Relaxed surfaces of BiSrLiMoO6 (Pna21)

Miller indices refer to the conventional cell with roughly a = 12.8 Å, b = 8.8 Å, c = 5.7 Å. A slab's termination, or an adsorbate's site, needn't be the most stable one. Unless it was free, the lattice is the bulk crystal's, which may come from another functional.

A (100) slab (4 Bi, 4 Li, 4 Mo, 24 O and 4 Sr atoms), relaxed in r2SCAN:
40
Lattice="5.635 0 0 0 8.9283 0 0 0 29.5084" pbc="T T F"
O 3.679 3.187 7.734
O 3.591 5.857 8.891
Mo 3.946 4.142 9.125
O 5.565 3.866 9.863
O 2.785 3.714 10.452
Sr 1.379 5.809 10.478
Bi 4.204 8.766 10.544
Li 1.455 2.31 10.599
O 0.094 1.199 11.417
O 2.847 1.174 11.581
O 2.777 7.443 11.614
O 5.566 7.461 11.593
Sr 4.349 3.013 12.369
Bi 1.404 8.806 12.602
O 0.667 4.654 12.661
Li 4.186 6.79 12.86
O 3.362 5.047 13.552
Mo 1.668 4.996 14.097
O 4.243 8.188 14.235
O 4.076 2.085 14.691
O 1.258 6.549 14.818
O 1.425 3.724 15.273
Mo 4.485 0.531 15.411
O 0.545 0.583 15.956
Li 1.368 2.326 16.648
O 3.484 0.19 16.848
Bi 4.221 4.342 16.906
Sr 1.531 7.478 17.139
O 2.749 2.997 17.916
O 5.595 2.979 17.894
O 0.029 5.639 17.927
O 2.912 5.663 18.091
Li 4.273 6.774 18.91
Sr 4.196 1.345 19.03
Bi 1.386 4.302 18.964
O 5.602 8.178 19.057
O 2.748 8.33 19.646
Mo 1.128 8.606 20.383
O 0.773 1.392 20.618
O 0.862 7.652 21.774

A (110) slab (8 Bi, 8 Li, 8 Mo, 48 O and 8 Sr atoms), relaxed in r2SCAN:
80
Lattice="5.635 0 0 0 15.8189 0 0 0 29.9961" pbc="T T F"
O 0.352 4.292 7.735
O 0.969 1.398 7.826
O 1.086 12.478 8.289
Sr 1.161 14.871 8.358
Mo 1.228 3.009 8.545
O 2.943 3.393 8.58
Li 1.604 7.85 9.119
O 1.719 9.709 9.092
Sr 4.418 5.124 9.515
Mo 1.818 11.428 9.52
O 3.5 11.89 9.692
O 0.195 7.109 10.14
O 0.571 3.045 10.206
O 2.992 7.066 10.169
O 2.617 14.993 10.242
O 5.387 15.015 10.24
Li 4.051 13.558 10.516
Bi 3.986 0.89 10.663
Bi 4.361 8.689 10.69
O 1.051 11.684 11.106
O 3.529 4.033 11.575
Bi 1.534 7.007 11.897
Bi 1.179 15.048 11.906
Li 1.035 2.372 12.075
O 2.497 0.948 12.285
O 5.368 0.866 12.326
O 0.018 8.532 12.44
O 2.872 8.665 12.354
O 4.074 13.289 12.442
Mo 4.165 4.371 13.177
Sr 1.421 10.465 13.219
O 0.231 3.862 13.261
O 4.026 6.08 13.505
Li 4.207 8.033 13.707
Mo 4.312 12.935 14.135
Sr 3.985 0.973 14.344
O 3.28 3.427 14.417
O 0.358 12.458 14.462
O 3.286 11.552 14.619
O 1.106 6.469 14.944
O 3.923 14.39 15.052
O 0.468 9.306 15.377
O 3.175 8.4 15.535
O 0.463 1.612 15.579
Sr 1.168 4.066 15.652
Mo 1.495 7.923 15.861
Li 1.39 12.826 16.289
O 1.209 14.778 16.491
O 3.048 1.178 16.735
Mo 1.347 0.668 16.819
Sr 4.238 10.393 16.777
O 1.256 7.569 17.554
O 0.055 12.193 17.642
O 2.836 12.326 17.556
O 5.315 4.091 17.711
O 2.55 4.173 17.67
Li 3.853 2.667 17.922
Bi 3.996 5.81 18.09
Bi 4.352 13.851 18.099
O 0.712 1.006 18.421
O 3.869 9.174 18.89
Bi 1.169 4.149 19.333
Bi 1.544 12.169 19.306
Li 1.233 7.3 19.48
O 3.388 1.994 19.79
O 2.57 5.843 19.756
O 5.434 5.865 19.755
O 0.175 13.792 19.827
O 3.013 13.749 19.856
O 0.682 8.968 20.304
Mo 4.635 9.431 20.476
Sr 1.601 15.734 20.481
O 4.537 11.149 20.904
Li 4.422 13.008 20.877
O 0.126 1.646 21.416
Mo 4.045 2.03 21.452
Sr 3.978 5.987 21.638
O 3.904 8.38 21.707
O 3.787 3.641 22.171
O 3.169 0.747 22.262

A (011) slab (12 Bi, 12 Li, 12 Mo, 72 O and 12 Sr atoms), relaxed in r2SCAN with the first 46 atoms held:
120
Lattice="10.5578 0 0 0 13.0585 0 0 0 29.6014" pbc="T T F"
Li 6.285 7.843 12.23
Li 1.007 11.745 12.23
O 8.265 8.576 12.371
O 2.986 11.012 12.371
Li 6.659 1.313 12.465
Li 1.38 5.216 12.465
O 3.685 1.148 12.986
O 8.964 5.381 12.986
O 4.965 6.6 13.075
O 10.244 12.988 13.075
O 7.82 2.74 13.178
O 2.542 3.79 13.178
Bi 3.049 7.553 13.57
Bi 8.328 12.035 13.57
O 6.463 0.071 14.021
Mo 3.491 2.594 14.025
Mo 8.77 3.936 14.025
O 1.184 6.458 14.021
Sr 9.498 7.487 14.33
Sr 4.219 12.1 14.33
O 10.329 3.245 14.461
O 5.05 3.284 14.461
O 5.176 9.813 14.54
O 10.455 9.775 14.54
O 7.095 7.678 15.138
O 1.816 11.91 15.138
Sr 0.373 0.958 15.234
Sr 5.652 5.571 15.234
O 2.672 2.046 15.505
O 7.951 4.483 15.505
O 3.443 6.582 15.488
O 8.721 13.006 15.488
Mo 6.24 9.123 15.76
Mo 0.962 10.465 15.76
Bi 6.841 1.024 15.964
Bi 1.562 5.505 15.964
O 2.135 9.269 16.253
O 7.414 10.319 16.253
O 4.941 0.052 16.434
O 10.219 6.477 16.434
Li 3.278 7.843 16.995
Li 8.557 11.745 16.995
O 5.257 8.576 17.136
O 10.536 11.012 17.136
Li 3.651 1.313 17.231
Li 8.93 5.216 17.231
O 2.025 0.261 8.159
O 7.133 1.633 8.197
Li 9.05 1.742 8.164
Li 3.771 4.787 8.164
O 1.854 4.896 8.197
O 7.304 6.268 8.159
O 4.66 3.197 8.672
O 9.939 3.332 8.672
Bi 5.93 7.545 8.79
Bi 0.651 12.043 8.79
O 9.443 0.185 9.14
O 4.164 6.344 9.14
Mo 6.154 2.556 9.354
Mo 0.875 3.973 9.354
Sr 1.817 7.241 9.59
Sr 7.096 12.347 9.59
O 2.644 9.544 9.877
O 7.923 10.044 9.877
O 9.904 7.899 10.075
O 4.625 11.688 10.075
Sr 3.207 0.829 10.193
O 1.812 2.79 10.225
O 7.091 3.739 10.225
Sr 8.486 5.7 10.193
O 5.671 1.326 10.549
O 0.392 5.203 10.549
O 6.337 6.786 10.739
O 1.058 12.801 10.739
Mo 9.094 9.24 10.941
Mo 3.815 10.348 10.941
Bi 9.895 1.002 11.245
Bi 4.616 5.527 11.245
O 5.023 9.213 11.469
O 10.302 10.374 11.469
O 8 0.059 11.645
O 2.721 6.471 11.645
O 4.847 2.799 17.712
O 10.126 3.73 17.712
O 0.738 1.091 17.785
O 6.017 5.438 17.785
O 1.893 6.578 17.886
O 7.172 13.01 17.886
Bi 10.552 7.55 18.326
Bi 5.273 12.037 18.326
O 3.486 0.186 18.693
Mo 0.406 2.573 18.732
Mo 5.685 3.956 18.732
O 8.765 6.343 18.693
Sr 6.558 7.557 19.303
O 7.791 9.689 19.325
O 2.512 9.899 19.325
Sr 1.279 12.031 19.303
O 7.178 3.232 19.361
O 1.899 3.298 19.361
O 4.097 7.524 19.705
O 9.376 12.064 19.705
Sr 7.82 0.913 20.03
Sr 2.541 5.616 20.03
O 9.955 2.115 20.093
O 4.676 4.414 20.093
O 0.317 6.671 20.388
O 5.596 12.916 20.388
Mo 3.454 8.988 20.507
Mo 8.733 10.6 20.507
Bi 3.749 1.029 20.631
Bi 9.028 5.501 20.631
O 10.126 9.685 21.063
O 4.847 9.903 21.063
O 7.686 6.8 21.27
O 2.407 12.788 21.27
Li 0.543 8.187 21.541
Li 5.822 11.401 21.541
O 2.406 8.372 21.776
O 7.685 11.216 21.776
